Relaxed structures: P-4m2 InGaSb2(100) [zincblende (110)] on R-3m RbDyS2(0001)

5 cells of InGaSb2(100) on 10 of RbDyS2(0001), with [02-1] along [5-1-40]; the film is strained by +3.7% and −4.0% in the plane and −0.5% along its normal. The learned potential PET-MAD placed the film on the substrate, for up to three pairs of terminations. DFT then relaxed up to 6 Å on each side of the interface, with the rest of the substrate held and the rest of the film rigid, and the same atoms of each slab alone.

The interface (30 Dy, 25 Ga, 25 In, 30 Rb, 60 S and 50 Sb atoms), relaxed in r2SCAN+rVV10:
220
Lattice="-2.0206 -10.4996 0 12.1239 -6.9997 0 0 0 60.48" pbc="T T F"
Rb 1.995 -10.515 7.338
Rb 10.077 -10.515 7.338
Rb -0.026 -7.015 7.338
Rb 8.057 -7.015 7.338
Rb 6.036 -3.515 7.338
S 10.106 -15.162 9.412
S 0.002 -11.662 9.412
S 4.03 -11.67 9.387
S 8.085 -11.662 9.412
S 2.01 -8.171 9.387
S 6.064 -8.162 9.412
S 10.092 -8.171 9.387
S -0.011 -4.671 9.387
S 4.044 -4.662 9.412
S 8.072 -4.671 9.387
Dy 8.094 -16.327 10.848
Dy 6.073 -12.827 10.848
Dy 4.052 -9.327 10.848
Dy 2.032 -5.827 10.848
Dy 0.011 -2.328 10.848
Dy 10.08 -12.844 10.89
Dy -0.023 -9.344 10.89
Dy 8.06 -9.344 10.89
Dy 6.039 -5.844 10.89
Dy 4.018 -2.344 10.89
S 4.053 -13.99 12.357
S 8.066 -14.006 12.356
S 2.032 -10.49 12.357
S 6.045 -10.506 12.356
S 10.114 -10.49 12.357
S 0.011 -6.99 12.357
S 4.024 -7.006 12.356
S 8.094 -6.99 12.357
S 12.107 -7.007 12.356
S 2.004 -3.507 12.356
Rb 10.103 -15.166 14.666
Rb 4.041 -11.666 14.666
Rb 8.083 -11.666 14.666
Rb 2.021 -8.166 14.666
Rb 6.062 -8.166 14.666
Rb 10.103 -8.166 14.666
Rb 0 -4.667 14.666
Rb 4.041 -4.667 14.666
Rb 8.083 -4.667 14.666
Rb 2.021 -1.167 14.666
S 6.062 -12.833 17
S 10.103 -12.833 17
S 0 -9.333 17
S 4.041 -9.333 17
S 8.083 -9.333 17
S 2.021 -5.833 17
S 6.062 -5.833 17
S 10.103 -5.833 17
S 0 -2.333 17
S 4.041 -2.333 17
Dy 8.083 -13.999 18.471
Dy 2.021 -10.5 18.471
Dy 6.062 -10.5 18.471
Dy 10.103 -10.5 18.471
Dy 0 -7 18.471
Dy 4.041 -7 18.471
Dy 8.083 -7 18.471
Dy 2.021 -3.5 18.471
Dy 6.062 -3.5 18.471
Dy 0 0 18.471
S 10.103 -15.166 19.942
S 4.041 -11.666 19.942
S 8.083 -11.666 19.942
S 2.021 -8.166 19.942
S 6.062 -8.166 19.942
S 10.103 -8.166 19.942
S 0 -4.667 19.942
S 4.041 -4.667 19.942
S 8.083 -4.666 19.942
S 2.021 -1.167 19.942
Rb 6.062 -12.833 22.275
Rb 10.103 -12.833 22.275
Rb 0 -9.333 22.275
Rb 4.041 -9.333 22.275
Rb 8.083 -9.333 22.275
Rb 2.021 -5.833 22.275
Rb 6.062 -5.833 22.275
Rb 10.103 -5.833 22.275
Rb 0 -2.333 22.275
Rb 4.041 -2.333 22.275
S 8.094 -13.986 24.58
S -2.007 -10.495 24.586
S 2.005 -10.51 24.589
S 6.066 -10.489 24.592
S 10.09 -10.505 24.585
S -0.012 -7.003 24.588
S 4.047 -6.993 24.594
S 8.064 -7.007 24.585
S 2.023 -3.497 24.593
S 6.037 -3.502 24.585
Dy 6.071 -15.149 26.04
Dy 10.086 -15.172 26.082
Dy 4.05 -11.657 26.065
Dy 8.061 -11.672 26.095
Dy 2.033 -8.161 26.063
Dy 6.035 -8.177 26.098
Dy 10.119 -8.158 26.052
Dy 0.007 -4.658 26.072
Dy 4.008 -4.676 26.105
Dy 1.999 -1.187 26.099
S 8.08 -16.324 27.489
S 2.027 -12.829 27.546
S 6.053 -12.84 27.509
S 10.095 -12.82 27.538
S 0.005 -9.35 27.521
S 4.025 -9.341 27.528
S 8.092 -9.329 27.525
S 1.995 -5.847 27.523
S 6.057 -5.813 27.517
S -0.022 -2.338 27.526
Rb 8.092 -6.943 29.534
Rb -0.064 -7.072 29.6
Rb 4.08 -13.977 29.653
Rb 2.022 -10.507 29.666
Rb 10.099 -10.471 29.694
Sb 9.662 -15.441 32.686
Sb 5.195 -10.559 32.678
Sb 0.766 -5.609 32.819
Sb 3.967 -2.817 32.768
Sb 8.498 -7.833 32.923
Ga 10.473 -13.153 33.692
Ga 2.824 -11.029 33.706
Ga 6.023 -8.281 33.673
Ga 9.306 -5.456 33.677
Ga 1.565 -3.289 33.689
In 6.267 -11.649 35.103
In -1.392 -9.523 35.106
In 5.095 -3.968 35.128
In 1.864 -6.764 35.183
Sb 5.894 -14.43 35.312
Sb 1.428 -9.527 35.344
In 9.578 -8.931 35.29
Sb 4.678 -6.741 35.33
Sb 9.086 -11.675 35.36
Sb 0.251 -1.796 35.386
Sb 9.582 -15.379 37.442
Sb 5.133 -10.473 37.436
Sb 3.944 -2.774 37.44
Ga 6.922 -15.567 37.52
Ga 10.15 -12.801 37.539
Ga 2.475 -10.682 37.528
Ga 5.701 -7.888 37.526
Sb 8.355 -7.651 37.483
Sb 0.684 -5.559 37.459
Ga 1.292 -2.982 37.546
Sb 5.877 -14.461 39.706
In 6.302 -11.706 39.71
Sb 9.11 -11.661 39.706
In -1.376 -9.606 39.71
Sb 1.432 -9.561 39.706
In 9.535 -8.906 39.71
In 1.857 -6.806 39.71
Sb 4.665 -6.761 39.706
In 5.09 -4.006 39.71
Sb 0.22 -1.861 39.706
Ga 6.9 -15.571 41.916
Sb 9.554 -15.343 41.92
Ga 10.133 -12.771 41.916
Ga 2.455 -10.671 41.916
Sb 5.108 -10.444 41.92
Ga 5.688 -7.871 41.916
Sb 8.341 -7.644 41.92
Sb 0.663 -5.544 41.92
Ga 1.243 -2.971 41.916
Sb 3.896 -2.744 41.92
Sb 5.877 -14.461 44.127
In 6.302 -11.706 44.131
Sb 9.11 -11.661 44.127
In -1.376 -9.606 44.131
Sb 1.432 -9.561 44.127
In 9.535 -8.906 44.131
In 1.857 -6.806 44.131
Sb 4.665 -6.761 44.127
In 5.09 -4.006 44.131
Sb 0.22 -1.861 44.127
Ga 6.9 -15.571 46.337
Sb 9.554 -15.343 46.341
Ga 10.133 -12.771 46.337
Ga 2.455 -10.671 46.337
Sb 5.108 -10.444 46.341
Ga 5.688 -7.871 46.337
Sb 8.341 -7.644 46.341
Sb 0.663 -5.544 46.341
Ga 1.243 -2.971 46.337
Sb 3.896 -2.744 46.341
Sb 5.877 -14.461 48.548
Sb 9.11 -11.661 48.548
Sb 1.432 -9.561 48.548
Sb 4.665 -6.761 48.548
Sb 0.22 -1.861 48.548
In 6.302 -11.706 48.552
In -1.376 -9.606 48.552
In 9.535 -8.906 48.552
In 1.857 -6.806 48.552
In 5.09 -4.006 48.552
Ga 6.858 -15.541 50.814
Sb 9.519 -15.319 50.758
Ga 10.091 -12.741 50.814
Ga 2.413 -10.641 50.814
Sb 5.074 -10.419 50.758
Ga 5.646 -7.841 50.814
Sb 8.307 -7.619 50.758
Sb 0.629 -5.519 50.758
Ga 1.2 -2.941 50.814
Sb 3.862 -2.72 50.758
In 6.609 -12.058 52.39
In -1.07 -9.958 52.39
In 9.841 -9.258 52.39
In 2.163 -7.158 52.39
In 5.396 -4.359 52.39
Sb 6.008 -14.628 53.176
Sb 9.241 -11.828 53.176
Sb 1.563 -9.728 53.176
Sb 4.796 -6.928 53.176
Sb 0.35 -2.029 53.176

The strained slab of P-4m2 InGaSb2(100) [zincblende (110)] alone (25 Ga, 25 In and 50 Sb atoms), relaxed in r2SCAN+rVV10:
100
Lattice="-2.0206 -10.4996 0 12.1239 -6.9997 0 0 0 33.6" pbc="T T F"
Sb 9.648 -15.455 6.595
Sb 5.201 -10.558 6.594
Sb 8.434 -7.757 6.595
Sb 0.758 -5.657 6.592
Sb 3.99 -2.859 6.593
Ga 10.451 -13.125 7.487
Ga 2.77 -11.027 7.486
Ga 6.003 -8.227 7.486
Ga 9.238 -5.426 7.485
Ga 1.559 -3.326 7.487
In 6.288 -11.68 8.979
In -1.39 -9.579 8.979
In 9.521 -8.88 8.979
In 1.843 -6.78 8.978
In 5.076 -3.98 8.978
Sb 5.865 -14.438 9.192
Sb 9.098 -11.638 9.192
Sb 1.42 -9.538 9.192
Sb 4.653 -6.738 9.192
Sb 0.208 -1.838 9.192
Sb 9.588 -15.368 11.29
Sb 5.142 -10.469 11.289
Sb 8.375 -7.669 11.29
Sb 0.697 -5.569 11.289
Sb 3.93 -2.77 11.289
Ga 6.93 -15.586 11.367
Ga 10.163 -12.786 11.367
Ga 2.484 -10.686 11.367
Ga 5.717 -7.886 11.367
Ga 1.272 -2.986 11.367
Sb 5.888 -14.46 13.539
In 6.313 -11.706 13.544
Sb 9.121 -11.661 13.539
In -1.365 -9.606 13.544
Sb 1.443 -9.561 13.539
In 9.546 -8.906 13.544
In 1.868 -6.806 13.544
Sb 4.676 -6.761 13.539
In 5.101 -4.006 13.544
Sb 0.231 -1.861 13.539
Ga 6.911 -15.57 15.75
Ga 10.145 -12.77 15.75
Ga 2.466 -10.67 15.75
Ga 5.699 -7.87 15.75
Ga 1.254 -2.971 15.75
Sb 9.565 -15.343 15.754
Sb 5.119 -10.443 15.754
Sb 8.352 -7.643 15.754
Sb 0.674 -5.543 15.754
Sb 3.907 -2.743 15.754
Sb 5.888 -14.46 17.96
In 6.313 -11.706 17.964
Sb 9.121 -11.661 17.96
In -1.365 -9.606 17.964
Sb 1.443 -9.561 17.96
In 9.546 -8.906 17.964
In 1.868 -6.806 17.964
Sb 4.676 -6.761 17.96
In 5.101 -4.006 17.964
Sb 0.231 -1.861 17.96
Ga 6.911 -15.57 20.171
Sb 9.565 -15.343 20.175
Ga 10.145 -12.77 20.171
Ga 2.466 -10.67 20.171
Sb 5.119 -10.443 20.175
Ga 5.699 -7.87 20.171
Sb 8.352 -7.643 20.175
Sb 0.674 -5.543 20.175
Ga 1.254 -2.971 20.171
Sb 3.907 -2.743 20.175
Sb 5.888 -14.46 22.381
In 6.313 -11.706 22.385
Sb 9.121 -11.661 22.381
In -1.365 -9.606 22.385
Sb 1.443 -9.561 22.381
In 9.546 -8.906 22.385
In 1.868 -6.806 22.385
Sb 4.676 -6.761 22.381
In 5.101 -4.006 22.385
Sb 0.231 -1.861 22.381
Ga 6.869 -15.54 24.647
Sb 9.53 -15.319 24.592
Ga 10.102 -12.74 24.647
Ga 2.424 -10.64 24.647
Sb 5.085 -10.419 24.592
Ga 5.657 -7.841 24.647
Sb 8.318 -7.619 24.592
Sb 0.64 -5.519 24.592
Ga 1.211 -2.941 24.647
Sb 3.873 -2.719 24.592
In 6.62 -12.058 26.223
In -1.059 -9.958 26.223
In 9.852 -9.258 26.223
In 2.174 -7.158 26.223
In 5.407 -4.358 26.223
Sb 6.019 -14.627 27.009
Sb 9.252 -11.828 27.009
Sb 1.574 -9.728 27.009
Sb 4.807 -6.928 27.009
Sb 0.361 -2.028 27.009

The interface (30 Dy, 25 Ga, 25 In, 30 Rb, 60 S and 50 Sb atoms), relaxed in r2SCAN+rVV10:
220
Lattice="-2.0206 -10.4996 0 12.1239 -6.9997 0 0 0 60.48" pbc="T T F"
Rb 1.995 -10.515 7.319
Rb 10.077 -10.515 7.319
Rb -0.026 -7.015 7.319
Rb 8.057 -7.015 7.319
Rb 6.036 -3.515 7.319
S 10.106 -15.162 9.394
S 0.002 -11.662 9.394
S 4.03 -11.67 9.369
S 8.085 -11.662 9.394
S 2.01 -8.171 9.369
S 6.064 -8.162 9.394
S 10.092 -8.171 9.369
S -0.011 -4.671 9.369
S 4.044 -4.662 9.394
S 8.072 -4.671 9.369
Dy 8.094 -16.327 10.83
Dy 6.073 -12.827 10.83
Dy 4.052 -9.327 10.83
Dy 2.032 -5.827 10.83
Dy 0.011 -2.328 10.83
Dy 10.08 -12.844 10.872
Dy -0.023 -9.344 10.872
Dy 8.06 -9.344 10.872
Dy 6.039 -5.844 10.872
Dy 4.018 -2.344 10.872
S 4.053 -13.99 12.339
S 8.066 -14.006 12.338
S 2.032 -10.49 12.339
S 6.045 -10.506 12.338
S 10.114 -10.49 12.339
S 0.011 -6.99 12.339
S 4.024 -7.006 12.338
S 8.094 -6.99 12.339
S 12.107 -7.007 12.338
S 2.004 -3.507 12.338
Rb 10.103 -15.166 14.648
Rb 4.041 -11.666 14.648
Rb 8.083 -11.666 14.648
Rb 2.021 -8.166 14.648
Rb 6.062 -8.166 14.648
Rb 10.103 -8.166 14.648
Rb 0 -4.667 14.648
Rb 4.041 -4.667 14.648
Rb 8.083 -4.667 14.648
Rb 2.021 -1.167 14.648
S 6.062 -12.833 16.981
S 10.103 -12.833 16.981
S 0 -9.333 16.981
S 4.041 -9.333 16.981
S 8.083 -9.333 16.981
S 2.021 -5.833 16.981
S 6.062 -5.833 16.981
S 10.103 -5.833 16.981
S 0 -2.333 16.981
S 4.041 -2.333 16.981
Dy 8.083 -13.999 18.453
Dy 2.021 -10.5 18.453
Dy 6.062 -10.5 18.453
Dy 10.103 -10.5 18.453
Dy 0 -7 18.453
Dy 4.041 -7 18.453
Dy 8.083 -7 18.453
Dy 2.021 -3.5 18.453
Dy 6.062 -3.5 18.453
Dy 0 0 18.453
S 10.103 -15.166 19.924
S 4.041 -11.666 19.924
S 8.083 -11.666 19.924
S 2.021 -8.166 19.924
S 6.062 -8.166 19.924
S 10.103 -8.166 19.924
S 0 -4.667 19.924
S 4.041 -4.667 19.924
S 8.083 -4.666 19.924
S 2.021 -1.167 19.924
Rb 6.062 -12.833 22.257
Rb 10.103 -12.833 22.257
Rb 0 -9.333 22.257
Rb 4.041 -9.333 22.257
Rb 8.083 -9.333 22.257
Rb 2.021 -5.833 22.257
Rb 6.062 -5.833 22.257
Rb 10.103 -5.833 22.257
Rb 0 -2.333 22.257
Rb 4.041 -2.333 22.257
S 8.092 -13.98 24.571
S -2.004 -10.5 24.561
S 2.015 -10.514 24.57
S 6.076 -10.488 24.593
S 10.091 -10.51 24.577
S -0.001 -7 24.563
S 4.066 -6.998 24.583
S 8.064 -7.008 24.581
S 2.035 -3.503 24.575
S 6.05 -3.506 24.575
Dy 6.078 -15.15 26.041
Dy 2.043 -8.164 26.035
Dy 10.124 -8.16 26.034
Dy 10.097 -15.171 26.051
Dy 4.06 -11.66 26.052
Dy 8.064 -11.676 26.095
Dy 6.046 -8.176 26.108
Dy 0.018 -4.66 26.05
Dy 4.027 -4.685 26.088
Dy 2.002 -1.19 26.068
S 8.106 -16.322 27.46
S 6.05 -12.845 27.522
S 10.113 -12.834 27.524
S 0.006 -9.348 27.489
S 4.022 -9.343 27.517
S 8.105 -9.325 27.533
S 2.013 -5.848 27.499
S 6.076 -5.815 27.542
S -0.012 -2.339 27.513
S 4.046 -2.338 27.519
Rb 8.208 -6.922 29.545
Rb 1.992 -10.53 29.589
Rb 10.107 -10.511 29.642
Rb 0.013 -7.065 29.569
Rb 4.011 -13.957 29.667
Sb 8.677 -15.47 32.698
Sb 3.013 -2.846 32.731
Sb 4.228 -10.59 32.773
Sb 7.448 -7.81 32.918
Sb -0.266 -5.599 32.891
In 9.191 -12.895 33.538
In 4.764 -7.993 33.513
In 0.38 -3.007 33.531
In 1.592 -10.793 33.598
In 8.084 -5.204 33.568
Ga 9.502 -16.335 35.107
Ga 3.867 -3.758 35.105
Sb 4.51 -14.056 35.172
Ga 5.065 -11.466 35.158
Sb 7.72 -11.273 35.228
Sb 0.045 -9.143 35.193
Ga 8.335 -8.704 35.244
Sb 10.984 -8.425 35.216
Ga 0.637 -6.563 35.201
Sb 3.289 -6.346 35.185
Sb 8.543 -15.308 37.395
In 8.965 -12.553 37.432
In 1.274 -10.438 37.411
Sb 4.087 -10.396 37.407
In 4.512 -7.633 37.411
Sb 7.324 -7.587 37.437
Sb -0.35 -5.483 37.429
In 7.752 -4.824 37.408
In 0.097 -2.724 37.422
Sb 2.907 -2.709 37.386
Ga 9.563 -16.407 39.624
Sb 4.538 -14.079 39.627
Ga 5.118 -11.507 39.624
Sb 7.771 -11.279 39.627
Sb 0.092 -9.179 39.627
Ga 8.351 -8.707 39.624
Sb 11.004 -8.479 39.627
Ga 0.672 -6.607 39.624
Sb 3.325 -6.379 39.627
Ga 3.905 -3.807 39.624
Sb 8.54 -15.297 41.834
In 8.965 -12.542 41.838
In 1.286 -10.442 41.838
Sb 4.095 -10.397 41.834
In 4.519 -7.642 41.838
Sb 7.327 -7.597 41.834
Sb -0.351 -5.497 41.834
In 7.752 -4.842 41.838
In 0.074 -2.742 41.838
Sb 2.882 -2.697 41.834
Ga 9.563 -16.407 44.044
Sb 4.538 -14.079 44.048
Ga 5.118 -11.507 44.044
Sb 7.771 -11.279 44.048
Sb 0.092 -9.179 44.048
Ga 8.351 -8.707 44.044
Sb 11.004 -8.479 44.048
Ga 0.672 -6.607 44.044
Sb 3.325 -6.379 44.048
Ga 3.905 -3.807 44.044
Sb 8.54 -15.297 46.255
In 8.965 -12.542 46.259
In 1.286 -10.442 46.259
Sb 4.095 -10.397 46.255
In 4.519 -7.642 46.259
Sb 7.327 -7.597 46.255
Sb -0.351 -5.497 46.255
In 7.752 -4.842 46.259
In 0.074 -2.742 46.259
Sb 2.882 -2.697 46.255
Ga 9.563 -16.407 48.465
Sb 4.538 -14.079 48.469
Ga 5.118 -11.507 48.465
Sb 7.771 -11.279 48.469
Sb 0.092 -9.179 48.469
Ga 8.351 -8.707 48.465
Sb 11.004 -8.479 48.469
Ga 0.672 -6.607 48.465
Sb 3.325 -6.379 48.469
Ga 3.905 -3.807 48.465
Sb 8.5 -15.253 50.615
Sb 4.054 -10.353 50.615
Sb 7.287 -7.553 50.615
Sb -0.391 -5.453 50.615
Sb 2.842 -2.653 50.615
In 8.907 -12.485 50.788
In 1.229 -10.385 50.788
In 4.462 -7.585 50.788
In 7.695 -4.785 50.788
In 0.016 -2.685 50.788
Ga 9.86 -16.74 52.292
Ga 5.414 -11.84 52.292
Ga 8.647 -9.04 52.292
Ga 0.969 -6.94 52.292
Ga 4.202 -4.14 52.292
Sb 4.607 -14.168 53.184
Sb 7.84 -11.368 53.184
Sb 0.161 -9.268 53.184
Sb 11.073 -8.568 53.184
Sb 3.394 -6.468 53.184

The strained slab of P-4m2 InGaSb2(100) [zincblende (110)] alone (25 Ga, 25 In and 50 Sb atoms), relaxed in r2SCAN+rVV10:
100
Lattice="-2.0206 -10.4996 0 12.1239 -6.9997 0 0 0 33.6" pbc="T T F"
Sb 8.685 -15.477 6.603
Sb 4.237 -10.576 6.604
Sb 7.471 -7.776 6.605
Sb -0.206 -5.676 6.604
Sb 3.026 -2.876 6.604
In 9.28 -12.903 7.382
In 1.6 -10.802 7.379
In 4.833 -8.001 7.381
In 8.066 -5.202 7.382
In 0.389 -3.102 7.38
Ga 9.546 -16.382 8.961
Sb 4.523 -14.059 9.021
Ga 5.099 -11.482 8.963
Sb 7.756 -11.26 9.02
Sb 0.079 -9.16 9.02
Ga 8.332 -8.683 8.963
Sb 10.989 -8.459 9.02
Ga 0.654 -6.582 8.962
Sb 3.312 -6.362 9.02
Ga 3.886 -3.783 8.962
Sb 8.562 -15.303 11.225
In 8.976 -12.534 11.235
In 1.297 -10.435 11.235
Sb 4.116 -10.403 11.226
In 4.53 -7.636 11.236
Sb 7.348 -7.604 11.226
Sb -0.329 -5.503 11.226
In 7.763 -4.836 11.236
In 0.084 -2.736 11.235
Sb 2.903 -2.703 11.226
Ga 9.567 -16.41 13.436
Sb 4.542 -14.083 13.44
Ga 5.122 -11.51 13.436
Sb 7.775 -11.283 13.44
Sb 0.096 -9.183 13.44
Ga 8.354 -8.71 13.436
Sb 11.008 -8.483 13.44
Ga 0.676 -6.61 13.436
Sb 3.329 -6.383 13.44
Ga 3.909 -3.811 13.436
Sb 8.544 -15.3 15.647
Sb 4.098 -10.4 15.647
Sb 7.331 -7.601 15.647
Sb -0.347 -5.501 15.647
Sb 2.886 -2.701 15.647
In 8.969 -12.545 15.651
In 1.29 -10.445 15.651
In 4.523 -7.645 15.651
In 7.756 -4.846 15.651
In 0.078 -2.746 15.651
Ga 9.567 -16.41 17.857
Sb 4.542 -14.083 17.861
Ga 5.122 -11.51 17.857
Sb 7.775 -11.283 17.861
Sb 0.096 -9.183 17.861
Ga 8.354 -8.71 17.857
Sb 11.008 -8.483 17.861
Ga 0.676 -6.61 17.857
Sb 3.329 -6.383 17.861
Ga 3.909 -3.811 17.857
Sb 8.544 -15.3 20.068
In 8.969 -12.545 20.072
In 1.29 -10.445 20.072
Sb 4.098 -10.4 20.068
In 4.523 -7.645 20.072
Sb 7.331 -7.601 20.068
Sb -0.347 -5.501 20.068
In 7.756 -4.846 20.072
In 0.078 -2.746 20.072
Sb 2.886 -2.701 20.068
Ga 9.567 -16.41 22.278
Sb 4.542 -14.083 22.282
Ga 5.122 -11.51 22.278
Sb 7.775 -11.283 22.282
Sb 0.096 -9.183 22.282
Ga 8.354 -8.71 22.278
Sb 11.008 -8.483 22.282
Ga 0.676 -6.61 22.278
Sb 3.329 -6.383 22.282
Ga 3.909 -3.811 22.278
Sb 8.504 -15.256 24.428
Sb 4.058 -10.357 24.428
Sb 7.291 -7.557 24.428
Sb -0.387 -5.457 24.428
Sb 2.846 -2.657 24.428
In 8.911 -12.488 24.601
In 1.233 -10.389 24.601
In 4.466 -7.589 24.601
In 7.699 -4.789 24.601
In 0.02 -2.689 24.601
Ga 9.864 -16.743 26.105
Ga 5.418 -11.844 26.105
Ga 8.651 -9.044 26.105
Ga 0.973 -6.944 26.105
Ga 4.206 -4.144 26.105
Sb 4.611 -14.172 26.997
Sb 7.844 -11.372 26.997
Sb 0.165 -9.272 26.997
Sb 11.077 -8.572 26.997
Sb 3.398 -6.472 26.997
